Relaxed structures from a DFT study of the reaction MoOCl4 → MoOCl3* + Cl* (dissociative adsorption) on bare Ir(111)

They can include metastable forms and reference structures, such as a clean host or a free molecule. Learned potentials proposed many of the starting structures, and made any amorphous part.

A slab (Cl4Ir64MoO), relaxed in r2SCAN+rVV10 with the first 32 atoms held:
70
Lattice="10.8437 0 0 -5.4218 9.3909 0 0 0 25" pbc="T T F"
Ir 0 1.565 6
Ir 2.711 1.565 6
Ir 5.422 1.565 6
Ir 8.133 1.565 6
Ir -1.355 3.913 6
Ir 1.355 3.913 6
Ir 4.066 3.913 6
Ir 6.777 3.913 6
Ir -2.711 6.261 6
Ir 0 6.261 6
Ir 2.711 6.261 6
Ir 5.422 6.261 6
Ir -4.066 8.608 6
Ir -1.355 8.608 6
Ir 1.355 8.608 6
Ir 4.066 8.608 6
Ir 1.355 0.783 8.213
Ir 4.066 0.783 8.213
Ir 6.777 0.783 8.213
Ir 9.488 0.783 8.213
Ir 0 3.13 8.213
Ir 2.711 3.13 8.213
Ir 5.422 3.13 8.213
Ir 8.133 3.13 8.213
Ir -1.356 5.478 8.213
Ir 1.355 5.478 8.213
Ir 4.066 5.478 8.213
Ir 6.777 5.478 8.213
Ir -2.711 7.826 8.213
Ir 0 7.826 8.213
Ir 2.711 7.826 8.213
Ir 5.422 7.826 8.213
Ir 2.705 0.02 10.399
Ir 5.417 0.009 10.381
Ir 8.131 0.007 10.384
Ir 10.838 0.006 10.378
Ir 1.358 2.348 10.386
Ir -1.354 2.363 10.408
Ir 4.053 2.358 10.445
Ir 6.77 2.355 10.386
Ir -2.692 4.685 10.417
Ir 0.004 4.701 10.375
Ir 2.719 4.691 10.422
Ir 5.416 4.691 10.401
Ir -1.356 7.043 10.373
Ir 1.359 7.046 10.391
Ir 4.042 7.027 10.419
Ir 6.77 7.041 10.375
Ir -0.021 1.533 12.544
Ir -0.033 6.309 12.53
Ir 2.7 1.525 12.625
Ir 5.453 1.544 12.563
Ir 8.128 1.565 12.567
Ir 1.336 3.892 12.556
Ir 6.802 3.907 12.559
Ir -2.719 6.276 12.558
Ir 2.708 6.303 12.641
Ir 5.446 6.287 12.555
Ir -4.072 8.581 12.55
Ir -1.349 8.602 12.555
Ir 1.358 8.635 12.556
Ir 4.067 8.619 12.563
Ir -1.313 3.932 12.663
Ir 4.113 3.911 12.721
O 2.341 6.045 14.696
Mo 2.108 4.32 14.867
Cl 2.294 1.657 14.963
Cl -0.503 4.203 14.957
Cl 4.487 4.034 15.08
Cl 1.748 4.049 17.13

A slab (Cl4Ir64MoO), relaxed in r2SCAN+rVV10 with the first 32 atoms held:
70
Lattice="10.8437 0 0 -5.4218 9.3909 0 0 0 25" pbc="T T F"
Ir 0 1.565 6
Ir 2.711 1.565 6
Ir 5.422 1.565 6
Ir 8.133 1.565 6
Ir -1.355 3.913 6
Ir 1.355 3.913 6
Ir 4.066 3.913 6
Ir 6.777 3.913 6
Ir -2.711 6.261 6
Ir 0 6.261 6
Ir 2.711 6.261 6
Ir 5.422 6.261 6
Ir -4.066 8.608 6
Ir -1.355 8.608 6
Ir 1.355 8.608 6
Ir 4.066 8.608 6
Ir 1.355 0.783 8.213
Ir 4.066 0.783 8.213
Ir 6.777 0.783 8.213
Ir 9.488 0.783 8.213
Ir 0 3.13 8.213
Ir 2.711 3.13 8.213
Ir 5.422 3.13 8.213
Ir 8.133 3.13 8.213
Ir -1.356 5.478 8.213
Ir 1.355 5.478 8.213
Ir 4.066 5.478 8.213
Ir 6.777 5.478 8.213
Ir -2.711 7.826 8.213
Ir 0 7.826 8.213
Ir 2.711 7.826 8.213
Ir 5.422 7.826 8.213
Ir 0.002 0.015 10.395
Ir 2.708 0.014 10.378
Ir 5.415 0.015 10.395
Ir 8.13 0.007 10.377
Ir -1.34 2.342 10.41
Ir 6.757 2.343 10.411
Ir 1.356 2.356 10.438
Ir 4.059 2.356 10.439
Ir 0.002 4.69 10.392
Ir 2.707 4.682 10.432
Ir 5.412 4.689 10.392
Ir 8.129 4.688 10.377
Ir 1.352 7.042 10.376
Ir 4.063 7.041 10.377
Ir -4.07 7.055 10.379
Ir -1.358 7.055 10.379
Ir -0.015 6.286 12.547
Ir 2.71 6.306 12.547
Ir 5.436 6.288 12.548
Ir -4.051 8.583 12.548
Ir -1.372 8.582 12.547
Ir 1.37 8.595 12.55
Ir 4.049 8.595 12.55
Ir -0.023 1.538 12.614
Ir 5.445 1.538 12.615
Ir 8.132 1.565 12.554
Ir -1.384 3.931 12.551
Ir 6.805 3.932 12.551
Ir -2.71 6.254 12.56
Ir 2.712 1.523 12.681
Ir 1.327 3.962 12.657
Ir 4.095 3.962 12.657
Cl 0.287 1.306 14.929
Cl 5.135 1.305 14.929
Mo 2.706 2.437 15.007
Cl 1.152 4.27 15.074
Cl 4.262 4.27 15.073
O 2.711 1.487 16.383

A slab (Cl4Ir64MoO), relaxed in r2SCAN+rVV10 with the first 32 atoms held:
70
Lattice="10.8437 0 0 -5.4218 9.3909 0 0 0 25" pbc="T T F"
Ir 0 1.565 6
Ir 2.711 1.565 6
Ir 5.422 1.565 6
Ir 8.133 1.565 6
Ir -1.356 3.913 6
Ir 1.356 3.913 6
Ir 4.066 3.913 6
Ir 6.777 3.913 6
Ir -2.711 6.261 6
Ir 0 6.261 6
Ir 2.711 6.261 6
Ir 5.422 6.261 6
Ir -4.066 8.608 6
Ir -1.356 8.608 6
Ir 1.356 8.608 6
Ir 4.066 8.608 6
Ir 1.356 0.783 8.214
Ir 4.066 0.783 8.214
Ir 6.777 0.783 8.214
Ir 9.488 0.783 8.214
Ir 0 3.13 8.214
Ir 2.711 3.13 8.214
Ir 5.422 3.13 8.214
Ir 8.133 3.13 8.214
Ir -1.356 5.478 8.214
Ir 1.356 5.478 8.214
Ir 4.066 5.478 8.214
Ir 6.777 5.478 8.214
Ir -2.711 7.826 8.214
Ir 0 7.826 8.214
Ir 2.711 7.826 8.214
Ir 5.422 7.826 8.214
Ir -0.001 0.012 10.393
Ir 2.706 0.018 10.418
Ir 8.133 0.001 10.379
Ir -1.345 2.349 10.422
Ir 1.344 2.34 10.432
Ir 4.051 2.343 10.396
Ir 6.775 2.349 10.38
Ir -2.698 4.691 10.405
Ir -0.003 4.689 10.419
Ir 2.701 4.692 10.375
Ir 5.41 4.692 10.379
Ir -1.339 7.034 10.42
Ir 1.343 7.037 10.397
Ir 4.058 7.042 10.381
Ir -4.061 7.05 10.38
Ir -0.008 9.389 10.38
Ir 8.089 1.542 12.549
Ir 4.075 3.94 12.548
Ir 2.738 6.256 12.547
Ir 4.05 8.589 12.548
Ir 2.75 1.558 12.628
Ir 5.442 1.562 12.553
Ir -1.437 3.92 12.616
Ir 1.388 3.93 12.621
Ir 6.748 3.916 12.555
Ir -2.743 6.274 12.559
Ir 0.013 6.298 12.638
Ir 5.426 6.262 12.561
Ir -4.069 8.576 12.555
Ir -1.353 8.608 12.562
Ir 1.358 8.628 12.554
Ir -0.013 1.535 12.725
O -1.356 3.77 14.657
Mo 0.358 3.437 14.849
Cl 2.789 2.016 14.938
Cl 0.454 5.999 14.965
Cl -0.251 1.096 15.063
Cl 0.995 3.634 17.042

A slab (Cl4Ir64MoO), relaxed in r2SCAN+rVV10 with the first 32 atoms held:
70
Lattice="10.8437 0 0 -5.4218 9.3909 0 0 0 25" pbc="T T F"
Ir 0 1.565 6
Ir 2.711 1.565 6
Ir 5.422 1.565 6
Ir 8.133 1.565 6
Ir -1.355 3.913 6
Ir 1.355 3.913 6
Ir 4.066 3.913 6
Ir 6.777 3.913 6
Ir -2.711 6.261 6
Ir 0 6.261 6
Ir 2.711 6.261 6
Ir 5.422 6.261 6
Ir -4.066 8.608 6
Ir -1.355 8.608 6
Ir 1.355 8.608 6
Ir 4.066 8.608 6
Ir 1.355 0.783 8.213
Ir 4.066 0.783 8.213
Ir 6.777 0.783 8.213
Ir 9.488 0.783 8.213
Ir 0 3.13 8.213
Ir 2.711 3.13 8.213
Ir 5.422 3.13 8.213
Ir 8.133 3.13 8.213
Ir -1.356 5.478 8.213
Ir 1.355 5.478 8.213
Ir 4.066 5.478 8.213
Ir 6.777 5.478 8.213
Ir -2.711 7.826 8.213
Ir 0 7.826 8.213
Ir 2.711 7.826 8.213
Ir 5.422 7.826 8.213
Ir 2.709 0.002 10.369
Ir 10.829 0.011 10.443
Ir 9.488 2.345 10.382
Ir 1.357 2.355 10.384
Ir 4.061 2.369 10.398
Ir 6.772 2.351 10.376
Ir -2.696 4.686 10.41
Ir 0.003 4.696 10.377
Ir 2.695 4.706 10.44
Ir 5.402 4.708 10.432
Ir -1.349 7.043 10.379
Ir 1.369 7.042 10.382
Ir 4.069 7.047 10.438
Ir 6.767 7.044 10.385
Ir 0.005 9.387 10.375
Ir 2.715 9.384 10.393
Ir 2.737 1.523 12.547
Ir 8.096 1.569 12.546
Ir -2.686 6.271 12.546
Ir 1.325 8.613 12.549
Ir 0.012 1.537 12.583
Ir 5.431 1.547 12.557
Ir -1.398 3.935 12.586
Ir 1.354 3.92 12.563
Ir 4.081 3.868 12.629
Ir 6.796 3.888 12.553
Ir -0.013 6.297 12.555
Ir 5.487 6.253 12.647
Ir -4.027 8.619 12.551
Ir -1.355 8.608 12.56
Ir 4.064 8.645 12.638
Ir 2.651 6.254 12.714
Cl 0.011 3.129 14.502
Cl 3.802 3.892 15.049
Mo 3.423 6.314 14.952
Cl 5.877 6.307 15.067
Cl 3.764 8.713 15.069
O 2.13 6.259 16.012

A slab (Cl4Ir64MoO), relaxed in r2SCAN+rVV10 with the first 32 atoms held:
70
Lattice="10.8437 0 0 -5.4218 9.3909 0 0 0 25" pbc="T T F"
Ir 0 1.565 6
Ir 2.711 1.565 6
Ir 5.422 1.565 6
Ir 8.133 1.565 6
Ir -1.355 3.913 6
Ir 1.355 3.913 6
Ir 4.066 3.913 6
Ir 6.777 3.913 6
Ir -2.711 6.261 6
Ir 0 6.261 6
Ir 2.711 6.261 6
Ir 5.422 6.261 6
Ir -4.066 8.608 6
Ir -1.355 8.608 6
Ir 1.355 8.608 6
Ir 4.066 8.608 6
Ir 1.355 0.783 8.213
Ir 4.066 0.783 8.213
Ir 6.777 0.783 8.213
Ir 9.488 0.783 8.213
Ir 0 3.13 8.213
Ir 2.711 3.13 8.213
Ir 5.422 3.13 8.213
Ir 8.133 3.13 8.213
Ir -1.356 5.478 8.213
Ir 1.355 5.478 8.213
Ir 4.066 5.478 8.213
Ir 6.777 5.478 8.213
Ir -2.711 7.826 8.213
Ir 0 7.826 8.213
Ir 2.711 7.826 8.213
Ir 5.422 7.826 8.213
Ir -0.002 0.011 10.376
Ir 2.708 0.01 10.381
Ir 6.756 2.338 10.414
Ir -1.355 2.36 10.39
Ir 1.364 2.353 10.414
Ir 4.062 2.351 10.378
Ir -2.693 4.693 10.405
Ir -0.003 4.701 10.437
Ir 2.692 4.693 10.405
Ir 5.41 4.696 10.378
Ir 1.354 7.025 10.437
Ir 4.05 7.032 10.397
Ir 6.775 7.042 10.369
Ir -1.354 7.063 10.424
Ir -0.001 9.389 10.378
Ir 2.708 9.386 10.376
Ir -0.001 1.534 12.549
Ir 4.094 3.923 12.544
Ir 2.679 1.573 12.576
Ir 5.466 1.592 12.592
Ir 8.131 1.55 12.554
Ir -1.397 3.894 12.628
Ir 6.77 3.929 12.557
Ir -2.75 6.269 12.551
Ir 2.748 6.288 12.629
Ir 5.444 6.265 12.551
Ir -4.099 8.588 12.551
Ir -1.377 8.598 12.564
Ir 1.393 8.634 12.55
Ir 4.076 8.629 12.558
Ir 1.392 3.876 12.707
Ir -0.022 6.315 12.655
Cl 4.058 0.783 14.494
Mo 0.98 4.476 14.954
Cl -1.284 3.616 15.066
Cl 2.894 5.999 15.055
Cl -0.222 6.623 15.072
O 1.66 3.349 15.988

A slab (Cl4Ir64MoO), relaxed in r2SCAN+rVV10 with the first 32 atoms held:
70
Lattice="10.8437 0 0 -5.4218 9.3909 0 0 0 25" pbc="T T F"
Ir 0 1.565 6
Ir 2.711 1.565 6
Ir 5.422 1.565 6
Ir 8.133 1.565 6
Ir -1.355 3.913 6
Ir 1.355 3.913 6
Ir 4.066 3.913 6
Ir 6.777 3.913 6
Ir -2.711 6.261 6
Ir 0 6.261 6
Ir 2.711 6.261 6
Ir 5.422 6.261 6
Ir -4.066 8.608 6
Ir -1.355 8.608 6
Ir 1.355 8.608 6
Ir 4.066 8.608 6
Ir 1.355 0.783 8.213
Ir 4.066 0.783 8.213
Ir 6.777 0.783 8.213
Ir 9.488 0.783 8.213
Ir 0 3.13 8.213
Ir 2.711 3.13 8.213
Ir 5.422 3.13 8.213
Ir 8.133 3.13 8.213
Ir -1.356 5.478 8.213
Ir 1.355 5.478 8.213
Ir 4.066 5.478 8.213
Ir 6.777 5.478 8.213
Ir -2.711 7.826 8.213
Ir 0 7.826 8.213
Ir 2.711 7.826 8.213
Ir 5.422 7.826 8.213
Ir 2.709 0.009 10.382
Ir 5.419 0.01 10.374
Ir -1.341 2.339 10.413
Ir 1.356 2.352 10.379
Ir 4.049 2.352 10.415
Ir 6.771 2.359 10.39
Ir 0.007 4.696 10.378
Ir 2.726 4.693 10.404
Ir 5.422 4.699 10.439
Ir 8.11 4.694 10.403
Ir -1.358 7.042 10.369
Ir 1.366 7.032 10.398
Ir 4.064 7.025 10.437
Ir -4.074 7.062 10.424
Ir 2.71 9.387 10.376
Ir 5.419 9.388 10.379
Ir 5.423 1.532 12.549
Ir 1.327 3.925 12.543
Ir 4.028 8.635 12.549
Ir -0.044 1.591 12.588
Ir 2.743 1.57 12.581
Ir 8.133 1.552 12.554
Ir -1.35 3.926 12.556
Ir 6.82 3.894 12.631
Ir -2.671 6.268 12.551
Ir -0.021 6.265 12.551
Ir 2.674 6.286 12.627
Ir -4.046 8.598 12.563
Ir -1.321 8.588 12.553
Ir 1.346 8.626 12.558
Ir 4.027 3.877 12.704
Ir 5.444 6.313 12.656
Cl 1.371 0.786 14.495
Mo 4.464 4.464 14.952
Cl 6.725 3.609 15.071
Cl 2.543 5.986 15.05
Cl 5.654 6.617 15.07
O 3.774 3.344 15.986

A slab (Cl4Ir64MoO), relaxed in r2SCAN+rVV10 with the first 32 atoms held:
70
Lattice="10.8437 0 0 -5.4218 9.3909 0 0 0 25" pbc="T T F"
Ir 0 1.565 6
Ir 2.711 1.565 6
Ir 5.422 1.565 6
Ir 8.133 1.565 6
Ir -1.356 3.913 6
Ir 1.356 3.913 6
Ir 4.066 3.913 6
Ir 6.777 3.913 6
Ir -2.711 6.261 6
Ir 0 6.261 6
Ir 2.711 6.261 6
Ir 5.422 6.261 6
Ir -4.066 8.608 6
Ir -1.356 8.608 6
Ir 1.356 8.608 6
Ir 4.066 8.608 6
Ir 1.356 0.783 8.214
Ir 4.066 0.783 8.214
Ir 6.777 0.783 8.214
Ir 9.488 0.783 8.214
Ir 0 3.13 8.214
Ir 2.711 3.13 8.214
Ir 5.422 3.13 8.214
Ir 8.133 3.13 8.214
Ir -1.356 5.478 8.214
Ir 1.356 5.478 8.214
Ir 4.066 5.478 8.214
Ir 6.777 5.478 8.214
Ir -2.711 7.826 8.214
Ir 0 7.826 8.214
Ir 2.711 7.826 8.214
Ir 5.422 7.826 8.214
Ir 2.69 0.011 10.432
Ir 5.416 0.003 10.376
Ir 8.141 0 10.394
Ir -1.348 2.337 10.382
Ir 4.045 2.341 10.399
Ir 6.783 2.345 10.376
Ir 1.338 2.357 10.44
Ir -2.707 4.69 10.38
Ir 0.001 4.692 10.378
Ir 2.704 4.69 10.384
Ir 5.418 4.696 10.37
Ir -1.339 7.035 10.41
Ir 1.358 7.045 10.382
Ir 4.05 7.05 10.443
Ir 6.771 7.052 10.385
Ir 5.42 9.387 10.439
Ir 8.114 1.589 12.549
Ir 4.116 3.911 12.547
Ir -2.708 6.234 12.546
Ir 1.334 8.638 12.547
Ir 2.757 1.575 12.629
Ir 5.443 1.566 12.557
Ir -1.393 3.907 12.555
Ir 1.349 3.911 12.563
Ir 6.777 3.913 12.561
Ir 5.433 6.221 12.552
Ir -0.04 6.287 12.587
Ir 2.741 6.264 12.583
Ir -4.027 8.556 12.648
Ir -1.324 8.605 12.553
Ir 4.034 8.593 12.638
Ir -0.024 1.621 12.715
Cl 1.362 5.469 14.503
Mo 0.313 0.917 14.952
Cl 2.601 1.8 15.049
Cl -3.881 8.187 15.069
Cl 3.822 8.817 15.068
O -0.279 2.058 16.022
